Relaxed crystal structures

Er3NiPd2Sn3 (P-62m), relaxed in PBE:
{"group": "P-62m", "cell": {"a": 7.511, "c": 3.855}, "sites": [["Er", "3f", 0.402, 0, 0], ["Ni", "1a", 0, 0, 0], ["Pd", "2d", "1/3", "2/3", 0.5], ["Sn", "3g", 0.7488, 0, 0.5]]}

ErPdAl (P-62m), relaxed in PBE:
{"group": "P-62m", "cell": {"a": 7.198, "c": 3.95}, "sites": [["Er", "3f", 0.4152, 0, 0], ["Pd", "1a", 0, 0, 0], ["Pd", "2d", "1/3", "2/3", 0.5], ["Al", "3g", 0.7583, 0, 0.5]]}

Nd3NiPd2Sn3 (P-62m), relaxed in PBE:
{"group": "P-62m", "cell": {"a": 7.641, "c": 4.055}, "sites": [["Nd", "3f", 0.4072, 0, 0], ["Ni", "1a", 0, 0, 0], ["Pd", "2d", "1/3", "2/3", 0.5], ["Sn", "3g", 0.7562, 0, 0.5]]}

Er3Pd2Al3Ge (P-62m), relaxed in PBE:
{"group": "P-62m", "cell": {"a": 7.384, "c": 3.817}, "sites": [["Er", "3f", 0.4003, 0, 0], ["Ge", "1a", 0, 0, 0], ["Pd", "2d", "1/3", "2/3", 0.5], ["Al", "3g", 0.7369, 0, 0.5]]}

Er3Pd2ZnAl3 (P-62m), relaxed in PBE:
{"group": "P-62m", "cell": {"a": 7.173, "c": 3.981}, "sites": [["Er", "3f", 0.4146, 0, 0], ["Zn", "1a", 0, 0, 0], ["Pd", "2d", "1/3", "2/3", 0.5], ["Al", "3g", 0.7576, 0, 0.5]]}

Er3Pd2Al3Si (P-62m), relaxed in PBE:
{"group": "P-62m", "cell": {"a": 7.343, "c": 3.797}, "sites": [["Er", "3f", 0.4005, 0, 0], ["Si", "1a", 0, 0, 0], ["Pd", "2d", "1/3", "2/3", 0.5], ["Al", "3g", 0.7449, 0, 0.5]]}

Dy3NiPd2Sn3 (P-62m), relaxed in PBE:
{"group": "P-62m", "cell": {"a": 7.524, "c": 3.906}, "sites": [["Dy", "3f", 0.4033, 0, 0], ["Ni", "1a", 0, 0, 0], ["Pd", "2d", "1/3", "2/3", 0.5], ["Sn", "3g", 0.7506, 0, 0.5]]}
